Relaxed structures: Cmcm CaTi2O4(021) on I4/mmm Ba2SnO4(001)

3 cells of CaTi2O4(021) on 6 of Ba2SnO4(001), with [100] along [2-10]; the film is strained by +4.5% and −3.9% in the plane and +0.1% along its normal. The learned potential PET-MAD placed the film on the substrate, for up to three pairs of terminations. DFT then relaxed up to 6 Å on each side of the interface, with the rest of the substrate held and the rest of the film rigid, and the same atoms of each slab alone.

The strained slab of Cmcm CaTi2O4(021) alone (18 Ca, 72 O and 36 Ti atoms), relaxed in r2SCAN+rVV10:
126
Lattice="4.1438 8.2876 0 -8.2876 8.2876 0 0 0 25.6" pbc="T T F"
Ti -1.856 11.518 6.823
Ti -4.822 5.523 6.929
Ti -0.912 1.248 7.039
Ti 0.415 4.062 7.035
Ti 1.865 6.794 7.029
O -4.962 9.698 7.04
O -6.203 6.813 7.11
O -1.469 8.258 7.117
O -3.673 12.388 7.075
Ti -3.145 8.905 7.214
O -0.134 11.03 7.161
O -3.011 5.499 7.251
O -1.291 3.109 7.386
O 0.083 5.889 7.389
O 1.515 8.625 7.468
O -7.776 9.125 8.159
Ti -4.618 11.197 8.224
O -6.453 11.931 8.171
O -5.041 14.668 8.202
Ti -5.905 8.384 8.299
Ti -1.582 4.952 8.367
Ti -0.146 7.692 8.368
Ti 1.228 10.474 8.372
O -1.469 13.003 8.444
Ti -3.248 13.885 8.4
O -4.047 7.793 8.478
O -2.783 10.321 8.451
O -3.079 3.917 9.517
O -1.672 6.68 9.506
O -0.296 9.43 9.504
Ca 0.528 2.486 9.8
Ca 1.886 5.26 9.823
Ca -4.051 5.946 9.849
O -6.689 7.021 9.802
Ca 3.279 8.028 9.817
O -5.378 9.816 9.789
O -3.996 12.496 9.799
Ca -1.273 11.405 9.933
O -0.537 4.453 10.136
O 0.854 7.222 10.148
Ca -2.595 8.67 10.052
O 2.239 9.995 10.144
Ti -2.106 3.459 11.169
Ti -0.733 6.208 11.173
Ti -5.884 8.345 11.167
Ti 0.651 8.984 11.174
Ti -4.545 11.059 11.193
Ti -3.132 13.833 11.158
O -7.734 9.117 11.406
O -6.367 11.873 11.413
O -1.322 13.148 11.437
O -4.972 14.635 11.405
O -4.103 7.618 11.456
O -2.734 10.401 11.485
O -2.436 5.296 11.998
O -1.055 8.058 11.998
O 0.327 10.821 11.998
O -0.785 2.979 12.553
O 0.596 5.741 12.553
O -6.8 7.028 12.617
O 1.978 8.504 12.553
O -5.418 9.79 12.617
O -4.037 12.553 12.617
Ti 1.03 2.265 12.825
Ti -4.14 4.353 12.799
Ti 2.412 5.028 12.825
Ti -2.759 7.115 12.799
Ti 3.793 7.79 12.825
Ti -1.377 9.877 12.799
O -4.369 6.135 13.869
O -2.988 8.898 13.869
O -1.606 11.661 13.869
Ca -0.793 4.673 14.117
Ca 0.588 7.436 14.117
Ca 1.97 10.198 14.117
O 0.378 0.874 14.175
O 1.759 3.637 14.175
O 3.14 6.399 14.175
Ca -5.377 8.131 14.332
Ca -3.996 10.894 14.332
Ca -2.615 13.656 14.332
O -3.172 3.906 14.455
O -1.791 6.669 14.455
O -0.41 9.431 14.455
Ti -3.402 5.668 15.518
Ti -2.021 8.43 15.518
Ti -7.151 10.52 15.527
Ti -0.639 11.193 15.518
Ti -5.769 13.282 15.527
Ti -4.388 16.045 15.527
O -0.702 3.018 15.707
O 0.68 5.781 15.707
O 2.061 8.543 15.707
O -6.813 7.066 15.856
O -5.432 9.829 15.856
O -4.051 12.591 15.856
O -3.694 7.487 16.353
O -2.313 10.249 16.353
O -0.932 13.012 16.353
O -2.014 5.141 16.77
O -0.632 7.903 16.77
O 0.749 10.666 16.77
O 0.208 0.972 17.023
O 1.589 3.734 17.023
O 2.971 6.497 17.023
Ti -0.27 4.379 17.174
Ti 1.111 7.142 17.174
Ti 2.493 9.905 17.174
Ti -5.189 6.448 17.478
Ti -3.808 9.211 17.478
Ti -2.427 11.973 17.478
O -5.57 8.261 18.23
O -4.189 11.024 18.23
O -2.807 13.787 18.23
O -1.068 3.113 18.342
O 0.313 5.876 18.342
O 1.695 8.638 18.342
Ca -6.358 10.264 18.345
Ca -4.977 13.026 18.345
Ca -3.595 15.789 18.345
Ca -3.332 3.965 18.373
Ca -1.951 6.727 18.373
Ca -0.57 9.49 18.373
O -4.007 5.971 18.728
O -2.626 8.733 18.728
O -1.245 11.496 18.728

The interface (36 Ba, 18 Ca, 144 O, 18 Sn and 36 Ti atoms), relaxed in r2SCAN+rVV10:
252
Lattice="4.1438 8.2876 0 -8.2876 8.2876 0 0 0 44.8" pbc="T T F"
O -0.004 0.003 6.689
O -4.148 4.147 6.689
O -0.004 4.147 6.689
O -4.148 8.291 6.689
O -0.004 8.291 6.689
O -4.148 12.435 6.689
Ba -2.071 2.072 6.787
Ba -6.215 6.216 6.787
Ba -2.071 6.216 6.787
Ba 2.072 6.216 6.787
Ba -6.215 10.36 6.787
Ba -2.071 10.36 6.787
O -0.002 2.074 8.731
O -2.075 4.144 8.731
Sn -0.004 4.145 8.728
O 2.069 4.144 8.731
O -4.146 6.217 8.731
O -0.002 6.217 8.731
O -6.219 8.288 8.731
Sn -4.147 8.289 8.728
O -2.075 8.288 8.731
Sn -0.004 8.289 8.728
O 2.069 8.288 8.731
Sn 4.14 8.289 8.728
O -4.146 10.361 8.731
O -0.002 10.361 8.731
Sn -4.147 12.432 8.728
O -2.075 12.432 8.731
Sn -0.004 12.433 8.728
O -4.146 14.505 8.731
Ba -2.076 6.215 10.673
Ba 2.067 6.215 10.673
Ba -6.22 10.359 10.673
Ba -2.076 10.359 10.673
Ba 2.068 10.359 10.673
Ba -2.076 14.503 10.673
O -0.001 0.005 10.797
O -4.145 4.149 10.797
O -0.001 4.149 10.797
O -4.145 8.293 10.797
O -0.001 8.293 10.797
O -4.145 12.436 10.797
O -2.072 2.072 13.294
O -6.216 6.216 13.294
O -2.072 6.216 13.294
O 2.072 6.216 13.294
O -6.216 10.36 13.294
O -2.072 10.36 13.294
Ba 0 0 13.418
Ba -4.144 4.144 13.418
Ba 0 4.144 13.418
Ba -4.144 8.288 13.418
Ba 0 8.288 13.418
Ba -4.144 12.431 13.418
Sn -2.072 2.072 15.365
O 0 2.072 15.365
O -2.072 4.144 15.365
O 2.072 4.144 15.365
Sn -6.216 6.216 15.365
O -4.144 6.216 15.365
Sn -2.072 6.216 15.365
O 0 6.216 15.365
Sn 2.072 6.216 15.365
O -6.216 8.288 15.365
O -2.072 8.288 15.365
O 2.072 8.288 15.365
Sn -6.216 10.36 15.365
O -4.144 10.36 15.365
Sn -2.072 10.36 15.365
O 0 10.36 15.365
O -2.072 12.431 15.365
O -4.144 14.503 15.365
Ba 0 0 17.311
Ba -4.144 4.144 17.311
Ba 0 4.144 17.311
Ba -4.144 8.288 17.311
Ba 0 8.288 17.311
Ba -4.144 12.431 17.311
O -2.072 2.072 17.436
O -6.216 6.216 17.436
O -2.072 6.216 17.436
O 2.072 6.216 17.436
O -6.216 10.36 17.436
O -2.072 10.36 17.436
O 4.117 8.272 19.904
O -0.052 12.424 19.882
O 0.139 4.166 19.971
O -0.047 8.269 19.967
O -4.057 8.352 19.955
Ba 2.071 10.33 20.038
O -4.24 12.388 19.994
Ba -2.07 14.482 20.026
Ba 2.065 6.173 20.104
Ba -2.065 6.271 20.052
Ba -2.085 10.339 20.071
Ba -6.205 10.41 20.088
O -2.083 4.141 21.794
Sn -4.124 4.127 21.919
O -6.196 8.269 21.88
O -2.062 12.427 21.94
Sn -4.123 16.55 21.935
O -0.028 2.091 22.001
Sn -0.027 4.196 22.046
O -0.062 6.226 22.013
O -4.144 6.258 21.979
O 2.076 8.266 21.996
Sn -4.154 8.359 22.035
O 0.026 10.315 22.004
O -4.084 14.455 21.996
Sn 0.008 8.242 22.053
O -2.083 8.315 22.146
O -4.14 10.379 22.096
Sn -4.142 12.397 22.089
O 2.065 4.17 22.278
Ba -1.977 1.98 23.848
Ba -6.146 6.225 23.758
O -4.104 4.141 23.922
Ba -2.294 6.212 23.938
O -8.19 8.242 23.925
Ba -1.783 10.399 24.005
O -0.406 4.179 24.069
O -4.307 8.31 24.136
Ba -6.589 10.394 24.134
Ba 2.369 6.301 24.219
O 0.041 8.262 24.153
O -3.834 12.424 24.193
O 2.286 8.155 26.326
Ca -4.385 9.099 26.264
O -0.326 2.453 26.395
O 1.013 5.525 26.387
Ca 0.084 7.56 26.386
Ca -3.648 12.237 26.441
Ca -0.921 4.512 26.482
O -6.651 8.947 26.516
O -3.383 5.558 26.586
O -2.165 8.336 26.643
O -0.68 11.014 26.68
O -5.762 11.432 26.704
O -4.577 14.178 26.823
Ca -6.631 6.861 26.976
Ca 1.654 10.125 26.97
Ti -7.164 10.418 27.494
Ti -4.212 4.308 27.733
Ti 2.137 4.912 27.678
Ti 3.226 7.632 27.8
Ti -2.833 6.924 27.905
Ti -1.504 9.767 27.875
O -4.696 7.705 28.035
O -3.382 10.477 27.966
O -1.972 13.209 27.992
O -1.087 6.219 28.164
O -2.474 3.569 28.266
O 0.198 8.948 28.276
O -0.915 1.133 28.736
O 0.569 3.85 28.672
O 1.907 6.575 28.876
O -3.323 15.449 29.098
O -6.09 9.885 29.194
O -4.701 12.628 29.188
O -3.812 5.639 29.272
O -2.461 8.403 29.315
O -1.121 11.12 29.319
Ti -4.305 9.206 29.418
Ti -2.942 11.93 29.441
Ti -1.138 2.989 29.518
Ti 0.177 5.657 29.503
Ti -5.639 6.404 29.546
Ti 1.564 8.467 29.544
O -1.407 4.736 30.56
O -0.046 7.444 30.579
O 1.374 10.271 30.567
Ca -7.503 8.795 30.718
Ca -4.71 14.318 30.744
O -4.923 7.801 30.831
O -3.585 10.536 30.833
Ca -6.097 11.554 30.761
O -2.214 13.276 30.827
Ca -3.785 3.967 30.875
Ca -2.393 6.737 30.938
Ca -0.994 9.477 30.916
O -0.184 2.511 31.171
O 1.16 5.235 31.183
O 2.562 8.025 31.203
Ti -0.428 4.273 32.219
Ti -5.596 6.368 32.197
Ti 0.953 7.036 32.219
Ti -4.215 9.131 32.197
Ti 2.334 9.798 32.219
Ti -2.834 11.893 32.197
O -6.051 9.89 32.406
O -4.669 12.652 32.406
O -3.288 15.415 32.406
O -3.776 5.655 32.468
O -2.394 8.418 32.468
O -1.013 11.18 32.468
O -2.131 3.329 33.021
O -0.75 6.091 33.021
O 0.632 8.854 33.021
O -0.455 1.005 33.558
O 0.926 3.768 33.558
O 2.308 6.53 33.558
O -5.118 7.82 33.634
O -3.737 10.583 33.634
O -2.356 13.345 33.634
Ti -2.456 5.163 33.849
Ti -1.074 7.926 33.849
Ti 0.307 10.688 33.849
Ti -6.941 8.597 33.853
Ti -5.56 11.36 33.853
Ti -4.179 14.122 33.853
O -4.048 4.169 34.894
O -2.666 6.932 34.894
O -1.285 9.695 34.894
Ca -0.512 2.708 35.109
Ca 0.87 5.471 35.109
Ca 2.251 8.234 35.109
Ca -5.071 6.164 35.216
Ca -3.69 8.927 35.216
Ca -2.308 11.689 35.216
O -6.142 9.915 35.255
O -4.761 12.678 35.255
O -3.38 15.44 35.255
O -1.486 4.71 35.483
O -0.104 7.472 35.483
O 1.277 10.235 35.483
Ti -3.063 3.675 36.638
Ti -1.682 6.438 36.638
Ti -0.301 9.2 36.638
O -0.381 1.031 36.661
O 1 3.794 36.661
O 2.381 6.556 36.661
Ti -6.898 8.531 36.741
Ti -5.517 11.294 36.741
Ti -4.136 14.056 36.741
O -4.988 7.819 36.83
O -3.607 10.581 36.83
O -2.225 13.344 36.83
O -3.329 5.498 37.471
O -1.948 8.26 37.471
O -0.567 11.023 37.471
O -1.63 3.196 37.787
O -0.249 5.958 37.787
O 1.132 8.721 37.787
O -6.417 10.004 37.944
O -5.035 12.766 37.944
O -3.654 15.529 37.944
Ti -3.677 7.348 38.014
Ti -2.296 10.11 38.014
Ti -0.915 12.873 38.014
Ti 0.03 2.581 38.078
Ti 1.412 5.344 38.078
Ti 2.793 8.106 38.078

The strained slab of Cmcm CaTi2O4(021) alone (18 Ca, 72 O and 36 Ti atoms), relaxed in r2SCAN+rVV10:
126
Lattice="4.1438 8.2876 0 -8.2876 8.2876 0 0 0 25.6" pbc="T T F"
O -0.558 2.659 6.889
O 0.823 5.421 6.89
O 2.205 8.185 6.889
Ca -1.247 4.669 7.288
O -3.535 5.552 7.308
Ca -6.476 6.669 7.285
Ca 0.134 7.431 7.288
O -2.153 8.315 7.308
Ca -5.092 9.43 7.283
Ca 1.515 10.194 7.287
O -0.771 11.077 7.309
Ca -3.719 12.196 7.289
O -7.297 8.668 7.407
O -5.92 11.426 7.409
O -4.536 14.195 7.408
Ti 0.608 2.179 8.146
Ti 3.369 7.705 8.148
Ti 1.984 4.941 8.152
Ti -2.942 7.017 8.457
Ti -1.56 9.78 8.456
Ti -0.179 12.543 8.457
O -4.831 7.7 8.648
O -3.45 10.462 8.648
O -2.068 13.225 8.648
O -2.56 3.507 8.868
O -1.179 6.269 8.867
O 0.203 9.032 8.867
O -0.906 1.156 9.292
O 0.473 3.916 9.293
O 1.856 6.682 9.293
O -6.083 9.876 9.806
O -4.702 12.639 9.804
O -3.32 15.402 9.805
O -3.906 5.632 9.925
O -2.525 8.394 9.925
O -1.144 11.157 9.925
Ti -1.198 2.986 10.112
Ti 0.185 5.749 10.111
Ti -5.742 6.432 10.127
Ti 1.566 8.513 10.111
Ti -4.361 9.194 10.126
Ti -2.979 11.956 10.127
O -1.423 4.741 11.181
O -0.04 7.505 11.181
O 1.34 10.267 11.181
Ca -7.518 8.808 11.343
Ca -6.137 11.57 11.343
Ca -4.756 14.333 11.342
Ca -3.801 3.974 11.524
Ca -2.418 6.736 11.524
O -4.941 7.762 11.469
Ca -1.038 9.499 11.524
O -3.561 10.524 11.469
O -2.179 13.287 11.469
O -0.222 2.516 11.772
O 1.16 5.278 11.771
O 2.541 8.042 11.771
Ti -0.454 4.285 12.838
Ti -5.622 6.38 12.816
Ti 0.928 7.048 12.838
Ti -4.241 9.143 12.816
Ti 2.309 9.81 12.838
Ti -2.86 11.905 12.816
O -6.076 9.901 13.026
O -4.695 12.664 13.026
O -3.314 15.427 13.026
O -3.801 5.667 13.087
O -2.42 8.43 13.087
O -1.039 11.192 13.087
O -2.157 3.34 13.64
O -0.775 6.103 13.64
O 0.606 8.866 13.64
O -0.48 1.017 14.177
O 0.901 3.779 14.177
O 2.282 6.542 14.177
O -5.144 7.832 14.254
O -3.763 10.595 14.254
O -2.382 13.357 14.254
Ti -2.481 5.175 14.469
Ti -1.1 7.937 14.469
Ti -6.967 8.609 14.473
Ti 0.281 10.7 14.469
Ti -5.586 11.371 14.473
Ti -4.204 14.134 14.473
O -4.073 4.181 15.514
O -2.692 6.944 15.514
O -1.311 9.706 15.514
Ca -0.537 2.72 15.728
Ca 0.844 5.483 15.728
Ca 2.225 8.245 15.728
Ca -5.097 6.176 15.835
Ca -3.715 8.938 15.835
Ca -2.334 11.701 15.835
O -6.168 9.927 15.875
O -4.787 12.689 15.875
O -3.405 15.452 15.875
O -1.511 4.721 16.102
O -0.13 7.484 16.102
O 1.251 10.247 16.102
O -0.407 1.043 17.281
Ti -3.089 3.687 17.257
O 0.974 3.806 17.281
Ti -1.708 6.45 17.257
O 2.356 6.568 17.281
Ti -0.327 9.212 17.257
O -5.014 7.83 17.45
Ti -6.924 8.543 17.361
O -3.632 10.593 17.45
Ti -5.543 11.306 17.361
O -2.251 13.355 17.45
Ti -4.162 14.068 17.361
O -3.355 5.51 18.091
O -1.973 8.272 18.091
O -0.592 11.035 18.091
O -1.656 3.208 18.406
O -0.274 5.97 18.406
O 1.107 8.732 18.406
Ti -3.703 7.359 18.634
O -6.442 10.016 18.564
Ti -2.322 10.122 18.634
O -5.061 12.778 18.564
Ti -0.94 12.884 18.634
O -3.68 15.541 18.564
Ti 0.005 2.593 18.697
Ti 1.386 5.356 18.697
Ti 2.767 8.118 18.697

The interface (36 Ba, 18 Ca, 144 O, 18 Sn and 36 Ti atoms), relaxed in r2SCAN+rVV10:
252
Lattice="4.1438 8.2876 0 -8.2876 8.2876 0 0 0 46.08" pbc="T T F"
O -0.004 0.003 6.752
Ba -2.071 2.072 6.85
O -4.148 4.147 6.752
O -0.004 4.147 6.752
Ba -6.215 6.216 6.85
Ba -2.071 6.216 6.85
Ba 2.072 6.216 6.85
O -4.148 8.291 6.752
O -0.004 8.291 6.752
Ba -6.215 10.36 6.85
Ba -2.071 10.36 6.85
O -4.148 12.435 6.752
O -0.002 2.074 8.794
O -2.075 4.144 8.794
Sn -0.004 4.145 8.791
O 2.069 4.144 8.794
O -4.146 6.217 8.794
O -0.002 6.217 8.794
O -6.219 8.288 8.794
Sn -4.147 8.289 8.791
O -2.075 8.288 8.794
Sn -0.004 8.289 8.791
O 2.069 8.288 8.794
Sn 4.14 8.289 8.791
O -4.146 10.361 8.794
O -0.002 10.361 8.794
Sn -4.147 12.432 8.791
O -2.075 12.432 8.794
Sn -0.004 12.433 8.791
O -4.146 14.505 8.794
Ba -2.076 6.215 10.736
Ba 2.067 6.215 10.736
Ba -6.22 10.359 10.736
Ba -2.076 10.359 10.736
Ba 2.068 10.359 10.736
Ba -2.076 14.503 10.736
O -0.001 0.005 10.86
O -4.145 4.149 10.86
O -0.001 4.149 10.86
O -4.145 8.293 10.86
O -0.001 8.293 10.86
O -4.145 12.436 10.86
O -2.072 2.072 13.357
O -6.216 6.216 13.357
O -2.072 6.216 13.357
O 2.072 6.216 13.357
O -6.216 10.36 13.357
O -2.072 10.36 13.357
Ba 0 0 13.481
Ba -4.144 4.144 13.481
Ba 0 4.144 13.481
Ba -4.144 8.288 13.481
Ba 0 8.288 13.481
Ba -4.144 12.431 13.481
Sn -2.072 2.072 15.428
O 0 2.072 15.428
O -2.072 4.144 15.428
O 2.072 4.144 15.428
Sn -6.216 6.216 15.428
O -4.144 6.216 15.428
Sn -2.072 6.216 15.428
O 0 6.216 15.428
Sn 2.072 6.216 15.428
O -6.216 8.288 15.428
O -2.072 8.288 15.428
O 2.072 8.288 15.428
Sn -6.216 10.36 15.428
O -4.144 10.36 15.428
Sn -2.072 10.36 15.428
O 0 10.36 15.428
O -2.072 12.431 15.428
O -4.144 14.503 15.428
Ba 0 0 17.374
Ba -4.144 4.144 17.374
Ba 0 4.144 17.374
Ba -4.144 8.288 17.374
Ba 0 8.288 17.374
Ba -4.144 12.431 17.374
O -2.072 2.072 17.498
O -6.216 6.216 17.498
O -2.072 6.216 17.498
O 2.072 6.216 17.498
O -6.216 10.36 17.498
O -2.072 10.36 17.498
O -4.189 12.427 19.942
O -0.092 4.106 20.044
O -4.034 4.187 20.043
O -4.218 8.23 20.04
O -8.197 8.337 20.01
O -0.052 8.276 19.969
Ba -2.079 2.125 20.137
Ba 2.057 6.191 20.088
Ba -6.207 6.258 20.129
Ba -6.242 10.334 20.134
Ba -2.072 10.323 20.092
Ba -2.094 6.182 20.157
O 2.072 8.262 21.913
O -2.075 12.418 21.9
O 2.068 4.139 22.023
O -2.084 8.26 22.047
Sn 0.012 8.251 22.005
O -4.147 10.313 22.017
Sn -4.133 12.408 21.969
O -4.165 14.529 22.044
Sn -0.027 0.061 22.075
O -0.036 2.092 22.124
Sn -0.012 4.113 22.134
Sn -4.173 4.202 22.122
O 0.034 6.162 22.057
Sn -4.167 8.246 22.125
O -0.02 10.38 22.059
O -4.195 6.227 22.162
O -6.246 8.296 22.244
O -2.092 4.19 22.305
Ba -2.031 10.308 23.821
Ba 2.161 6.169 23.858
O 0.075 8.21 24.003
O -4.077 12.385 23.967
O 3.909 8.317 24.138
Ba -5.967 10.428 24.113
Ba 1.767 10.376 24.106
Ba -2.409 14.505 24.106
O 0.218 4.126 24.25
Ba -1.871 6.32 24.205
O -4.053 8.336 24.235
O -0.309 12.44 24.204
Ca -0.258 0.798 26.244
O -4.027 14.224 26.441
Ca 0.191 4.132 26.491
Ca -4.288 7.699 26.467
O 1.576 9.253 26.515
Ca -0.571 12.766 26.47
O -2.22 3.643 26.599
O -6.407 8.545 26.565
O -5.033 11.167 26.656
O -0.672 6.183 26.775
Ca 1.567 7.085 26.949
Ca -2.815 10.326 26.952
Ti 1.007 10.539 27.69
Ti -4.43 12.854 27.718
O 0.538 2.364 27.915
Ti -2.066 5.12 27.914
Ti -0.96 7.805 27.925
Ti -5.853 9.918 27.858
Ti -3.042 15.226 27.893
O 1.927 5.122 27.998
O -5.416 6.319 28.004
O 3.417 7.911 28.098
O -2.622 12.092 28.134
O -4.16 9.147 28.282
O -3.688 4.025 28.737
O -0.945 9.663 28.698
O -2.279 6.829 28.972
O 0.679 7.403 29.101
O -0.73 4.545 29.23
O -6.753 8.594 29.29
O 2.059 10.088 29.267
O -5.444 11.315 29.308
O -3.995 14.103 29.294
Ti -0.283 1.083 29.436
Ti 1.076 3.819 29.448
Ti -4.071 5.899 29.411
Ti -1.304 11.483 29.442
Ti -2.699 8.716 29.499
Ti 2.483 6.596 29.559
O -4.317 7.658 30.539
O -2.917 10.495 30.519
O -1.541 13.223 30.511
O 0.422 2.443 30.842
Ca -2.142 3.486 30.802
O 1.764 5.184 30.833
Ca -0.725 6.251 30.787
O 3.216 7.994 30.843
Ca 0.619 9.014 30.759
Ca -6.679 6.935 30.907
Ca -5.289 9.673 30.894
Ca -3.946 12.454 30.873
O -3.155 5.458 31.183
O -1.736 8.261 31.205
O -0.368 11.01 31.163
Ti -0.232 1.048 32.187
Ti 1.149 3.81 32.187
Ti 2.531 6.573 32.187
Ti -3.351 7.24 32.209
Ti -1.97 10.003 32.209
Ti -0.589 12.765 32.209
O -0.686 4.569 32.397
O 0.695 7.332 32.397
O 2.077 10.094 32.397
O -6.699 8.622 32.458
O -5.317 11.385 32.458
O -3.936 14.148 32.458
O -5.054 6.296 33.011
O -3.673 9.058 33.011
O -2.292 11.821 33.011
O 0.221 2.466 33.648
O -3.403 3.979 33.567
O 1.602 5.229 33.648
O -2.022 6.741 33.567
O 2.984 7.991 33.648
O -0.64 9.504 33.567
Ti -1.605 3.256 33.843
Ti -0.224 6.019 33.843
Ti -5.378 8.154 33.828
Ti 1.157 8.781 33.843
Ti -3.997 10.916 33.828
Ti -2.616 13.679 33.828
O -6.925 7.173 34.876
O -5.544 9.936 34.876
O -4.163 12.698 34.876
Ca -3.437 5.687 35.113
Ca -2.056 8.45 35.113
Ca -0.675 11.212 35.113
Ca 0.208 0.755 35.245
Ca 1.589 3.518 35.245
O -0.847 4.577 35.234
Ca 2.97 6.28 35.245
O 0.534 7.34 35.234
O 1.915 10.103 35.234
O -4.385 7.747 35.49
O -3.003 10.51 35.49
O -1.622 13.273 35.49
Ti -5.888 6.761 36.607
Ti -4.506 9.524 36.607
Ti -3.125 12.286 36.607
Ti -1.624 3.212 36.691
O -3.366 3.995 36.652
Ti -0.242 5.974 36.691
O -1.985 6.757 36.652
Ti 1.139 8.737 36.691
O -0.604 9.52 36.652
O 0.174 2.342 36.842
O 1.555 5.104 36.842
O 2.937 7.867 36.842
O -6.234 8.677 37.316
O -4.853 11.44 37.316
O -3.472 14.202 37.316
O -4.575 6.218 37.736
O -3.193 8.981 37.736
O -1.812 11.743 37.736
O -1.133 4.677 37.947
O 0.249 7.44 37.947
O 1.63 10.203 37.947
Ti -2.893 5.542 38.134
Ti -1.512 8.305 38.134
Ti -0.131 11.067 38.134
Ti -7.411 9.719 38.328
Ti -6.029 12.482 38.328
Ti -4.648 15.244 38.328
O -8.193 8.373 39.294
O -6.812 11.136 39.294
O -5.43 13.898 39.294

The strained slab of Cmcm CaTi2O4(021) alone (18 Ca, 72 O and 36 Ti atoms), relaxed in r2SCAN+rVV10:
126
Lattice="4.1438 8.2876 0 -8.2876 8.2876 0 0 0 25.92" pbc="T T F"
Ca -1.026 1.345 6.574
Ca 0.363 4.104 6.57
Ca 1.753 6.864 6.567
Ca -4.257 7.555 6.716
O -6.529 8.506 6.713
Ca -2.87 10.315 6.722
O -5.147 11.269 6.713
Ca -1.49 13.079 6.721
O -3.768 14.032 6.713
O -1.946 3.356 6.817
O -0.557 6.116 6.815
O 0.817 8.872 6.817
Ti -2.082 5.05 7.825
Ti -0.698 7.808 7.822
Ti 0.675 10.571 7.829
Ti -3.138 15.481 7.85
Ti -5.901 9.955 7.85
Ti -4.519 12.717 7.851
O 0.494 2.396 8.026
O 1.876 5.158 8.026
O 3.257 7.921 8.026
O -5.525 6.426 8.242
O -4.144 9.187 8.242
O -2.763 11.951 8.243
O -3.77 4.101 8.752
O -2.384 6.862 8.754
O -1.011 9.62 8.753
O -0.817 4.566 9.243
O 0.564 7.327 9.244
O 1.944 10.09 9.243
O -6.85 8.592 9.337
O -5.469 11.354 9.337
O -4.088 14.117 9.338
Ti -0.379 1.084 9.521
Ti 1.002 3.847 9.52
Ti -4.077 5.925 9.458
Ti 2.383 6.609 9.52
Ti -2.701 8.682 9.462
Ti -1.315 11.446 9.458
O -4.344 7.681 10.559
O -2.963 10.44 10.559
O -1.579 13.205 10.558
Ca -2.192 3.475 10.816
Ca -0.81 6.237 10.816
Ca 0.571 8.999 10.817
O 0.346 2.449 10.865
O 1.727 5.211 10.865
Ca -6.702 6.916 10.917
O 3.108 7.974 10.865
Ca -5.322 9.68 10.918
Ca -3.938 12.441 10.917
O -3.171 5.472 11.19
O -1.791 8.233 11.191
O -0.409 10.996 11.19
Ti -0.282 1.041 12.212
Ti 1.099 3.804 12.212
Ti 2.48 6.566 12.212
Ti -3.402 7.234 12.234
Ti -2.021 9.996 12.234
Ti -0.639 12.759 12.234
O -0.737 4.563 12.421
O 0.645 7.325 12.421
O 2.026 10.088 12.421
O -6.749 8.616 12.483
O -5.368 11.379 12.483
O -3.987 14.141 12.483
O -5.105 6.289 13.036
O -3.724 9.052 13.036
O -2.342 11.814 13.036
O -3.454 3.972 13.591
O -2.073 6.735 13.591
O -0.691 9.497 13.591
O 0.17 2.46 13.673
O 1.552 5.222 13.673
O 2.933 7.985 13.673
Ti -1.656 3.25 13.868
Ti -0.275 6.012 13.868
Ti -5.429 8.148 13.853
Ti 1.107 8.775 13.868
Ti -4.048 10.91 13.853
Ti -2.667 13.673 13.853
O -6.976 7.167 14.9
O -5.595 9.929 14.9
O -4.213 12.692 14.9
Ca -3.488 5.681 15.138
Ca -2.107 8.443 15.138
Ca -0.725 11.206 15.138
Ca 0.157 0.749 15.27
Ca 1.538 3.511 15.27
O -0.898 4.571 15.259
Ca 2.92 6.274 15.27
O 0.484 7.334 15.259
O 1.865 10.096 15.259
O -4.436 7.741 15.515
O -3.054 10.503 15.515
O -1.673 13.266 15.515
Ti -5.938 6.755 16.632
Ti -4.557 9.517 16.632
Ti -3.176 12.28 16.632
Ti -1.674 3.205 16.715
O -3.417 3.988 16.677
Ti -0.293 5.968 16.715
O -2.036 6.751 16.677
Ti 1.088 8.73 16.715
O -0.654 9.513 16.677
O 0.123 2.335 16.867
O 1.505 5.098 16.867
O 2.886 7.86 16.867
O -6.285 8.671 17.341
O -4.904 11.433 17.341
O -3.523 14.196 17.341
O -4.626 6.212 17.761
O -3.244 8.974 17.761
O -1.863 11.737 17.761
O -1.184 4.671 17.972
O 0.198 7.433 17.972
O 1.579 10.196 17.972
Ti -2.944 5.536 18.159
Ti -1.562 8.298 18.159
Ti -0.181 11.061 18.159
Ti -7.461 9.713 18.352
Ti -6.08 12.475 18.352
Ti -4.699 15.238 18.352
O -8.244 8.367 19.319
O -6.862 11.129 19.319
O -5.481 13.892 19.319
